Relaxed structures: amorphous Zr49Hf28Ta23 oxide

A learned potential made each cell by melting and quenching, and DFT then relaxed it at 0 K.

A cell of the glass, with its volume free (Hf9O70Ta8Zr16), relaxed in r2SCAN+rVV10:
103
Lattice="11.0219 0 0 0 11.0219 0 0 0 11.0219" pbc="T T T"
Zr 10.462 4.153 0
Zr 9.764 7.394 -0.001
O 6.311 5.799 0.296
O 3.173 0.225 0.725
O 3.464 5.114 0.675
Zr 6.521 7.66 0.785
O 9.278 5.6 0.911
O 10.792 8.759 0.942
Zr 5.567 4.206 1.145
Zr 1.279 10.012 1.189
O 10.587 0.566 1.254
O 4.58 2.298 1.322
O 8.32 8.303 1.343
O 1.017 3.956 1.446
O 9.705 3.167 1.832
Zr 9.047 10.143 1.935
O 7.068 3.755 2.218
Ta 2.536 4.75 2.332
O 1.664 6.402 2.371
Zr 0.352 2.253 2.469
O 5.505 7.856 2.549
O 7.581 0.308 2.559
Hf 3.583 1.111 2.552
O 1.591 0.558 2.658
Hf 8.694 4.699 2.777
O 2.291 9.226 2.845
O 7.62 6.394 2.901
O 2.543 2.839 3.081
O 4.424 4.925 3.057
O 4.777 10.682 3.189
O 10.6 10.037 3.31
Hf 4.082 8.777 3.628
O 10.123 7.451 3.76
O 8.068 9.278 3.884
O 10.463 4.999 4.037
Hf 0.799 6.622 4.199
Zr 6.584 10.881 4.228
Ta 7.025 7.521 4.254
O 2.187 4.887 4.399
Zr 1.37 10.458 4.439
O 6.111 1.925 4.457
O 0.275 2.483 4.455
O 3.134 7.179 4.591
O 8.204 3.861 4.759
O 2.832 0.935 4.879
O 5.761 8.916 4.872
Ta 4.168 5.461 4.983
O 5.933 6.114 4.997
Hf 9.793 8.96 4.989
O 0.864 8.521 5.183
Zr 2.227 2.879 5.354
O 3.208 9.643 5.357
O 10.788 10.865 5.571
O 7.953 0.604 5.656
Ta 7.335 2.458 5.736
O 4.07 3.786 5.747
O 8.268 7.449 5.671
Zr 10.141 4.061 5.803
O 5.244 0.295 6.37
O 1.086 6.387 6.394
O 9.219 2.447 6.606
Zr 2.441 8.022 6.567
O 0.918 3.736 6.746
Ta 3.531 0.076 6.835
O 4.049 6.472 6.808
Hf 9.625 0.441 7.022
O 9.727 5.656 7.03
O 9.29 9.337 7.088
O 2.591 1.811 7.164
O 1.775 9.938 7.339
O 6.73 2.857 7.523
Hf 8.449 7.433 7.75
O 4.015 8.913 7.748
O 6.797 6.245 7.875
O 6.684 8.77 7.932
Ta 5.266 7.344 8.041
Ta 0.409 5.927 8.191
O 10.99 1.225 8.296
O 1.802 7.558 8.595
O 8.368 0.619 8.677
Zr 1.432 2.86 8.681
O 3.61 0.105 8.907
O 2.067 5.032 8.864
O 10.195 7.268 8.89
O 10.694 4.259 8.973
Ta 7.223 2.285 9.279
Hf 2.35 9.564 9.257
Zr 7.229 9.92 9.572
O 6.138 0.746 9.733
O 3.088 2.681 9.746
O 4.476 6.919 9.653
O 8.066 7.916 9.875
Zr 10.197 0.849 10.189
O 8.818 2.703 10.217
O 0.852 10.518 10.163
O 5.925 3.163 10.305
Zr 2.565 6.46 10.378
Hf 4.281 1.393 10.462
O 0.485 2.394 10.57
O 0.488 6.068 10.638
O 5.864 9.276 10.817
O 8.771 10.469 10.862
O 2.438 8.462 11.006

A cell of the glass, with its volume free (Hf9O70Ta8Zr16), relaxed in r2SCAN+rVV10:
103
Lattice="10.7225 0 0 0 10.7225 0 0 0 10.7225" pbc="T T T"
Hf 4.953 0.636 0.079
O 1.156 0.846 0.111
O 9.514 10.524 0.11
O 4.879 4.16 0.245
Zr 8.529 6.174 0.194
Hf 2.906 3.386 0.404
O 6.99 10.573 0.556
O 1.29 8.493 0.668
O 5.403 6.977 0.769
O 4.745 9.367 0.863
O 7.943 8.078 0.952
Ta 2.19 10.197 1.048
Hf 6.697 3.605 1.25
Hf 9.826 8.877 1.325
Zr 10.188 1.453 1.387
O 0.973 3.115 1.377
O 10.358 6.695 1.532
O 3.342 0.983 1.63
O 8.114 2.214 1.725
O 5.599 1.788 1.79
O 7.833 5.258 1.917
O 0.592 10.42 2.253
Ta 4.726 8.174 2.398
O 3.244 3.596 2.499
O 3.556 6.67 2.583
O 9.04 10.653 2.565
O 3.04 9.307 2.728
Zr 7.152 0.611 2.857
O 5.926 9.703 3.041
O 5.783 4.328 3.065
O 10.262 2.252 3.243
Ta 1.047 3.382 3.299
O 1.462 5.274 3.336
O 6.25 7.228 3.299
O 9.504 8.305 3.3
Zr 4.197 1.851 3.373
Zr 0.007 6.688 3.643
Zr 3.864 5.139 3.707
Hf 7.213 5.596 3.971
O 2.1 2.098 4.127
O 9.276 5.387 4.173
O 1.12 8.372 4.178
Zr 10.124 9.987 4.344
O 6.004 1.484 4.355
O 4.374 8.322 4.527
O 3.736 0.266 4.715
O 7.868 10.133 4.68
Ta 2.657 9.294 4.763
Zr 6.379 8.721 4.902
O 4.26 3.138 5.137
O 0.285 3.621 5.245
O 5.388 5.544 5.337
O 1.233 10.601 5.25
O 7.65 7.218 5.361
O 9.629 1.024 5.609
O 2.94 5.239 5.592
O 0.355 6.499 5.75
Zr 0.888 1.808 5.955
O 7.641 4.892 6.117
Zr 9.758 4.967 6.233
Hf 4.61 1.284 6.281
O 9.632 9.235 6.332
O 2.804 8.302 6.501
O 5.968 10.401 6.471
Zr 8.214 0.05 6.637
Ta 4.505 4.46 6.61
O 5.961 7.948 6.945
O 2.639 2.148 6.958
Zr 1.915 6.349 7.013
Ta 7.259 6.533 7.228
O 5.407 2.846 7.383
O 3.591 0.113 7.576
O 9.089 6.685 7.552
O 0.603 4.763 7.68
O 0.222 1.935 7.908
O 8.951 3.868 7.933
Zr 4.543 9.139 7.853
O 7.8 1.506 8.006
O 5.922 5.196 8.069
O 3.481 5.319 8.059
Zr 10.307 8.715 8.23
O 0.852 10.137 8.37
Zr 7.067 3.367 8.564
O 8.482 9.893 8.591
O 1.192 7.297 8.659
Zr 2.082 1.046 8.847
Ta 10.569 3.514 9.011
O 5.783 10.134 9.219
O 7.18 7.058 9.296
O 4.479 7.773 9.27
O 1.621 3.16 9.59
Ta 8.103 0.658 9.842
O 3.773 2.014 9.904
Hf 4.584 5.873 9.896
O 6.573 2.056 10.106
O 9.391 2.216 10.111
O 9.871 7.811 10.1
O 3.126 10.284 10.053
O 7.46 4.513 10.239
O 10.281 5.106 10.204
Hf 6.355 8.539 10.477
Hf 0.941 6.658 10.564
O 2.672 5.496 10.653

A cell of the glass, with its volume free (Hf9O65Ta6Zr16), relaxed in r2SCAN+rVV10:
96
Lattice="10.4289 0 0 0 10.4289 0 0 0 10.4289" pbc="T T T"
O 2.543 6.939 0.256
O 10.228 6.951 0.375
O 4.287 9.372 0.371
O 0.374 9.612 0.372
O 6.648 0.35 0.524
Zr 7.311 2.408 0.633
O 0.676 4.699 0.618
O 5.437 6.697 0.596
O 6.654 4.354 0.847
Ta 9.211 5.354 0.933
O 9.1 1.531 0.995
O 8.232 8.75 0.968
Zr 6.214 8.664 1.238
Ta 4.591 0.802 1.289
Zr 0.51 2.638 1.415
Zr 1.316 8.096 1.558
Hf 2.855 5.241 1.677
Hf 9.38 10.175 1.913
O 2.959 1.354 1.956
O 5.789 2.029 2.151
O 9.275 3.854 2.285
O 8.144 6.201 2.316
O 4.408 4.236 2.393
Hf 5.964 5.689 2.387
O 0.517 0.917 2.602
O 5.161 9.844 2.604
O 1.666 3.816 2.79
O 1.535 6.363 2.754
O 4.103 6.644 2.805
O 10.176 8.446 2.796
O 2.571 9.025 2.923
O 6.377 7.632 3.165
O 8.033 9.821 3.359
Zr 2.17 0.464 3.74
O 6.614 4.264 3.65
Hf 8.592 7.615 3.931
Zr 4.329 8.327 3.975
O 9.898 5.858 4.054
O 8.745 2.07 4.238
Zr 4.732 3.277 4.175
Hf 8.542 4.219 4.251
Ta 1.211 5.108 4.305
O 3.652 1.524 4.555
Zr 6.976 0.359 4.823
O 3.066 4.422 4.891
O 6.171 2.202 5.066
O 7.79 6.01 5.123
O 5.237 9.839 5.123
O 0.984 1.183 5.173
O 0.132 3.733 5.18
O 10.058 8.175 5.502
O 7.484 8.558 5.547
O 1.821 6.469 5.599
O 4.686 7.155 5.629
O 2.706 9.47 5.571
Ta 9.856 1.875 5.802
O 5.42 4.686 6.047
O 8.598 0.364 6.092
O 8.308 3.329 6.369
Hf 4.068 0.489 6.491
Zr 6.527 6.644 6.48
Zr 3.547 5.544 6.555
Zr 1.446 8.29 6.78
Ta 8.956 8.979 6.861
O 4.217 2.489 6.955
O 6.185 0.857 7.052
Zr 6.195 3.016 7.145
O 0.283 10.07 7.137
O 7.874 7.538 7.726
O 10.091 2.212 7.784
O 2.394 4.362 7.819
O 2.533 1.069 7.918
O 7.317 4.858 7.944
O 2.597 6.913 7.956
O 4.681 9.554 7.968
O 5.063 6.531 8.186
O 10.26 7.906 8.155
Ta 8.983 3.724 8.258
O 10.24 5.054 8.295
O 8.443 9.884 8.645
O 5.129 3.824 8.815
O 2.207 9.124 8.761
Zr 6.413 0.017 8.899
Zr 3.291 2.766 8.866
Zr 0.985 0.28 8.952
O 7.324 2.247 8.961
Hf 3.985 8.143 9.206
Zr 1.569 5.575 9.267
Hf 6.106 5.403 9.556
Hf 8.771 7.983 9.599
O 6.414 8.503 9.585
O 4.611 1.466 9.9
O 8.004 6.161 10.042
O 1.375 2.035 10.098
O 8.923 3.726 10.202
O 3.008 4.393 10.267

A cell of the glass, with its volume free (Hf9O68Ta8Zr15), relaxed in r2SCAN+rVV10:
100
Lattice="10.8781 0 0 0 10.8781 0 0 0 10.8781" pbc="T T T"
Ta 0.25 0.649 0.016
O 6.269 7.714 0.068
Zr 7.078 5.714 0.296
O 7.435 10.299 0.295
Zr 5.572 0.136 0.407
O 3.296 7.89 0.666
Zr 8.426 8.6 0.668
O 7.462 3.783 0.806
O 1.3 2.122 0.939
O 9.743 1.796 1.015
Zr 0.828 8.594 1.03
O 10.227 4.355 1.054
Zr 3.295 5.888 1.139
O 5.374 5.361 1.348
O 1.186 6.504 1.354
O 5.859 1.611 1.628
O 3.663 3.398 1.639
O 8.168 6.718 1.661
O 0.686 10.618 1.765
O 9.877 8.514 2.035
O 5.051 9.953 2.079
Zr 5.861 3.437 2.168
Hf 0.028 2.727 2.549
O 7.381 8.927 2.773
O 1.357 8.404 3.064
O 1.102 4.378 3.161
O 3.05 5.892 3.229
O 1.58 1.788 3.52
Ta 8.689 7.737 3.538
O 9.889 1.074 3.553
Zr 2.842 3.523 3.671
Ta 5.922 10.092 3.747
O 10.275 6.533 3.789
Zr 0.654 10.479 3.769
O 7.06 2.936 3.89
O 4.884 4.131 3.895
Ta 1.405 6.617 3.917
O 9.632 3.434 4.062
O 7.816 5.894 4.294
O 9.905 9.183 4.31
O 4.893 0.685 4.39
O 7.549 0.125 4.471
Ta 8.494 1.831 4.596
O 2.352 10.208 4.903
Hf 6.333 4.691 5.138
O 5.396 8.913 5.074
Zr 9.644 5.079 5.163
O 7.969 8.207 5.323
O 2.023 7.547 5.407
O 3.107 2.782 5.497
O 0.764 5.389 5.543
Hf 3.423 0.9 5.714
O 0.063 10.753 5.823
O 8.049 4.018 6.111
Hf 9.054 9.861 6.084
O 5.509 6.183 6.174
O 8.902 1.3 6.347
Zr 1.438 9.088 6.536
Hf 6.382 8.041 6.676
O 0.223 2.989 6.791
O 10.408 8.213 6.903
O 5.864 3.889 7.145
O 1.953 0.364 7.224
O 9.705 5.355 7.316
O 2.812 5.003 7.438
O 7.359 9.755 7.389
O 4.452 0.926 7.483
Zr 0.035 1.221 7.534
Hf 0.893 4.724 7.528
O 7.792 6.786 7.565
Ta 7.829 4.786 7.969
O 9.85 10.337 7.972
Hf 4.583 5.443 8.056
O 2.57 8.92 8.123
O 5.059 7.606 8.214
Zr 5.525 2.268 8.502
Hf 9.666 7.239 8.498
O 7.849 3.109 8.833
O 0.635 6.292 8.862
Zr 2.899 10.736 8.996
O 6.397 5.326 9.21
Hf 8.264 10.527 9.2
O 4.242 3.593 9.263
O 6.629 0.913 9.444
O 1.461 1.443 9.405
O 9.759 1.378 9.453
O 0.062 3.888 9.483
O 8.355 8.483 9.466
O 8.865 5.429 9.778
O 4.575 9.786 9.83
O 3.978 6.115 9.936
Ta 4.643 7.915 10.096
O 4.057 1.275 10.266
Zr 9.185 3.167 10.469
O 1.617 10.037 10.463
O 10.364 7.427 10.63
Zr 2.786 2.826 10.664
Ta 0.239 5.549 10.727
O 2.059 4.751 10.809
O 9.902 10.04 10.765

A cell of the glass, with its volume free (Hf9O70Ta8Zr16), relaxed in r2SCAN+rVV10:
103
Lattice="10.8387 0 0 0 10.8387 0 0 0 10.8387" pbc="T T T"
O 7.616 7.912 0.023
Ta 6.145 8.963 0.148
O 6.405 1.851 0.202
Hf 10.214 4.378 0.187
O 10.105 6.416 0.229
O 4.692 5.51 0.278
Zr 6.156 4.052 0.622
O 9.597 9.805 0.59
Zr 0.404 8.185 1.137
O 10.178 2.663 1.245
Zr 3.428 6.927 1.16
O 2.469 8.808 1.308
Zr 8.409 6.523 1.386
Zr 10.388 0.616 1.641
O 5.12 8.17 1.644
O 4.848 2.998 1.718
O 6.429 10.252 1.697
O 1.468 6.5 1.789
O 6.612 5.602 1.94
Zr 6.498 1.475 2.243
O 7.414 3.27 2.206
O 9.424 4.811 2.203
O 8.521 1.04 2.38
O 9.851 7.615 2.495
O 2.599 1.136 2.634
O 0.49 9.884 2.572
O 3.79 5.958 2.889
O 7.443 7.75 2.851
Hf 2.476 10 3.02
Ta 9.172 3.028 3.053
Hf 3.606 2.777 3.185
Ta 6.021 9.07 3.299
O 1.881 3.931 3.423
O 10.674 1.682 3.47
Hf 5.791 5.836 3.738
Hf 1.673 5.967 3.746
O 4.443 10.042 3.707
O 5.174 1.501 3.881
O 2.3 7.991 4.064
O 4.998 4.094 4.278
O 5.181 7.69 4.325
Zr 8.984 7.798 4.34
O 7.848 2.43 4.556
O 10.143 3.861 4.585
O 7.356 9.507 4.6
O 7.636 6.124 4.81
O 10.67 6.459 4.85
Zr 0.968 2.578 4.87
O 2.21 10.747 4.98
O 3.069 2.499 5.315
O 9.794 9.592 5.265
O 2.686 5.604 5.486
Zr 4.284 0.61 5.611
Zr 3.494 7.548 5.703
O 5.104 6.079 6.07
Zr 0.689 10.057 6.085
O 0.315 1.238 6.193
Hf 4.382 4.137 6.165
O 6.384 0.28 6.3
Ta 7.223 2.207 6.317
Zr 10.145 5.125 6.321
O 4.129 9.462 6.252
O 8.562 7.917 6.365
O 5.192 2.289 6.607
Ta 7.921 9.816 6.55
O 6.565 4.171 6.736
O 1.591 8.326 6.701
O 8.699 0.766 6.786
O 0.694 3.671 6.75
Zr 7.013 6.654 6.799
O 8.894 3.287 6.892
O 6.424 8.648 7.29
O 8.711 5.718 7.577
Hf 10.174 1.942 7.841
O 3.721 7.369 7.825
O 3.959 0.546 7.961
O 0.734 5.875 7.967
O 3.31 4.451 8.082
O 0.509 10.543 8.147
Zr 4.622 9.339 8.214
O 7.257 2.179 8.391
O 8.676 9.536 8.388
O 1.414 2.155 8.618
Ta 1.454 4.183 8.619
Hf 7.7 4.23 8.578
Zr 1.702 7.68 8.627
O 6.459 6.023 8.657
O 10.095 3.752 9.043
Hf 4.527 5.846 9.181
O 2.756 9.512 9.209
Zr 5.463 1.657 9.276
Ta 2.273 0.567 9.445
O 5.575 3.801 9.431
O 9.563 1.08 9.569
Ta 9.991 10.096 9.565
O 5.888 10.366 9.641
O 4.967 7.942 9.913
O 0.345 8.486 9.891
O 2.663 6.573 10.015
O 3.609 1.431 10.349
O 1.338 4.278 10.461
O 8.069 4.615 10.61
O 0.954 0.297 10.777

A cell of the glass, with its volume free (Hf9O65Ta6Zr16), relaxed in r2SCAN+rVV10:
96
Lattice="10.5251 0 0 0 10.5251 0 0 0 10.5251" pbc="T T T"
O 5.428 2.119 0.11
O 0.846 4.168 0.105
O 7.114 3.988 0.239
O 4.689 4.836 0.204
O 0.11 1.656 0.349
O 7.104 9.299 0.467
O 9.687 9.375 0.522
O 2.005 9.687 0.483
O 2.894 1.627 0.669
O 6.847 6.372 0.716
O 9.361 5.805 0.778
Zr 5.807 8.03 1.425
Hf 1.163 2.818 1.616
Hf 4.827 3.278 1.629
O 3.781 8.324 1.558
O 2.919 3.94 1.657
Ta 7.991 4.813 1.777
Zr 3.435 10.466 1.956
Ta 8.573 9.912 2.125
O 7.478 0.884 2.174
O 8.101 7.966 2.15
O 8.734 3.222 2.296
O 6.141 4.269 2.78
O 9.867 0.73 2.868
O 0.488 4.31 2.851
O 4.334 1.792 2.976
O 1.751 1.45 3.137
O 5.475 6.951 3.093
O 5.133 9.612 3.075
O 2.326 6.437 3.245
O 10.161 8.89 3.357
O 8.107 5.767 3.452
O 2.487 9.55 3.486
Zr 3.715 7.797 3.69
Hf 8.469 1.842 3.831
O 7.752 9.563 4.022
Ta 1.207 5.34 4.185
Zr 8.803 7.632 4.167
Hf 0.695 10.393 4.253
Hf 6.232 5.527 4.476
Zr 3.149 2.044 4.655
O 6.702 1.461 4.818
O 9.323 3.329 4.927
O 10.405 6.488 4.902
Hf 5.958 10.058 4.916
O 2.028 3.782 4.981
O 4.473 6.137 5.244
O 9.571 0.633 5.406
O 7.187 7.085 5.411
O 4.215 8.686 5.535
O 1.897 0.888 5.706
O 4.452 0.747 5.753
O 6.785 4.113 5.763
O 1.308 8.936 5.817
O 2.095 6.075 6.146
O 4.062 3.24 6.209
O 9.266 8.335 6.376
Zr 5.904 2.466 6.497
Zr 2.879 9.922 6.745
Ta 9.315 3.462 6.777
O 6.817 9.832 6.775
Hf 4.13 7.03 7.013
Zr 0.622 7.351 7.016
O 7.977 2.023 7.131
O 0.569 3.132 7.112
Zr 2.388 4.181 7.099
O 9.375 5.373 7.072
Hf 8.778 10.409 7.107
Zr 7.962 6.972 7.323
O 5.981 6.547 7.688
O 2.342 8.054 7.948
O 4.506 8.969 8.024
O 10.429 10.161 8.144
O 5.446 1.264 8.305
O 3.828 5.501 8.337
O 6.13 3.837 8.379
O 1.275 5.352 8.434
O 2.605 0.278 8.64
O 7.755 8.444 8.719
O 3.037 3.081 8.872
O 9.029 3.413 8.894
O 10.022 7.219 8.881
Zr 6.204 9.753 9.001
O 7.87 0.508 9.092
O 7.903 5.893 9.132
Zr 7.249 2.429 9.381
Zr 10.027 5.097 9.403
Ta 3.845 1.506 9.525
Ta 5.973 5.523 9.459
Hf 3.267 8.482 9.894
Zr 0.502 0.012 9.996
O 5.136 7.493 9.985
Zr 2.666 5.035 10.186
O 4.566 10.185 10.419
O 2.295 6.868 10.489
Zr 8.583 7.66 10.479
